Relaxed crystal structures

LaPdGe (C2/m), relaxed in r2SCAN:
{"group": "C2/m", "cell": {"a": 11.014, "b": 4.458, "c": 8.239, "beta": 136.82}, "sites": [["La", "4i", 0.0097, 0, 0.2696], ["Pd", "4i", 0.3148, 0, 0.3125], ["Ge", "4i", 0.3369, 0, 0.8587]]}

LaPtAl (I41md), relaxed in r2SCAN:
{"group": "I4_1md", "cell": {"a": 4.404, "c": 14.729}, "sites": [["La", "4a", 0, 0, 0], ["Al", "4a", 0, 0, 0.4192], ["Pt", "4a", 0, 0, 0.5893]]}

LaPtGa (I41md), relaxed in r2SCAN:
{"group": "I4_1md", "cell": {"a": 4.336, "c": 14.98}, "sites": [["La", "4a", 0, 0, 0], ["Ga", "4a", 0, 0, 0.4169], ["Pt", "4a", 0, 0, 0.5848]]}

LaPdGa (I41md), relaxed in r2SCAN:
{"group": "I4_1md", "cell": {"a": 4.177, "c": 16.127}, "sites": [["La", "4a", 0, 0, 0], ["Ga", "4a", 0, 0, 0.4111], ["Pd", "4a", 0, 0, 0.5718]]}

LaAuGa (I41md), relaxed in r2SCAN:
{"group": "I4_1md", "cell": {"a": 4.351, "c": 15.625}, "sites": [["La", "4a", 0, 0, 0], ["Ga", "4a", 0, 0, 0.4192], ["Au", "4a", 0, 0, 0.5841]]}

LaPtBe (I41md), relaxed in r2SCAN:
{"group": "I4_1md", "cell": {"a": 4.163, "c": 14.175}, "sites": [["La", "4a", 0, 0, 0], ["Be", "4a", 0, 0, 0.4153], ["Pt", "4a", 0, 0, 0.5828]]}

LaAuGa (P-6m2), relaxed in r2SCAN:
{"group": "P-6m2", "cell": {"a": 4.621, "c": 3.859}, "sites": [["La", "1a", 0, 0, 0], ["Au", "1d", "1/3", "2/3", 0.5], ["Ga", "1f", "2/3", "1/3", 0.5]]}

LaAuAl (P-6m2), relaxed in r2SCAN:
{"group": "P-6m2", "cell": {"a": 4.626, "c": 3.935}, "sites": [["La", "1a", 0, 0, 0], ["Au", "1d", "1/3", "2/3", 0.5], ["Al", "1f", "2/3", "1/3", 0.5]]}
